Relaxed crystal structures

NaLaCdF6 (P3), relaxed in HSE06:
{"group": "P3", "cell": {"a": 6.047, "c": 3.787}, "sites": [["Na", "1a", 0, 0, 0], ["La", "1b", "1/3", "2/3", 0.3022], ["Cd", "1c", "2/3", "1/3", 0.7822], ["F", "3d", 0.0753, 0.3937, 0.7992], ["F", "3d", 0.3803, 0.2968, 0.2897]]}

NaBF4 (I-42m), relaxed in HSE06:
{"group": "I-42m", "cell": {"a": 4.859, "c": 6.188}, "sites": [["B", "2a", 0, 0, 0], ["Na", "2b", 0, 0, 0.5], ["F", "8i", 0.1658, 0.1658, 0.1307]]}

NaCaYF6 (P3), relaxed in HSE06:
{"group": "P3", "cell": {"a": 5.99, "c": 3.562}, "sites": [["Na", "1a", 0, 0, 0], ["Y", "1b", "1/3", "2/3", 0.2875], ["Ca", "1c", "2/3", "1/3", 0.7748], ["F", "3d", 0.0938, 0.4005, 0.7847], ["F", "3d", 0.3842, 0.3146, 0.2791]]}

NaLiSiF6 (P312), relaxed in HSE06:
{"group": "P312", "cell": {"a": 4.958, "c": 4.87}, "sites": [["Si", "1a", 0, 0, 0], ["Li", "1c", "1/3", "2/3", 0], ["Na", "1f", "2/3", "1/3", 0.5], ["F", "6l", 0.2748, 0.2856, 0.1985]]}

NaBF4 (Pmn21), relaxed in HSE06:
{"group": "Pmn2_1", "cell": {"a": 6.621, "b": 4.79, "c": 4.793}, "sites": [["B", "2a", 0, 0.6731, 0], ["Na", "2a", 0, 1.12, 0.5376], ["F", "2a", 0, 0.3922, -0.0705], ["F", "2a", 0, 0.7033, 0.2889], ["F", "4b", 0.1711, 0.805, 0.8871]]}
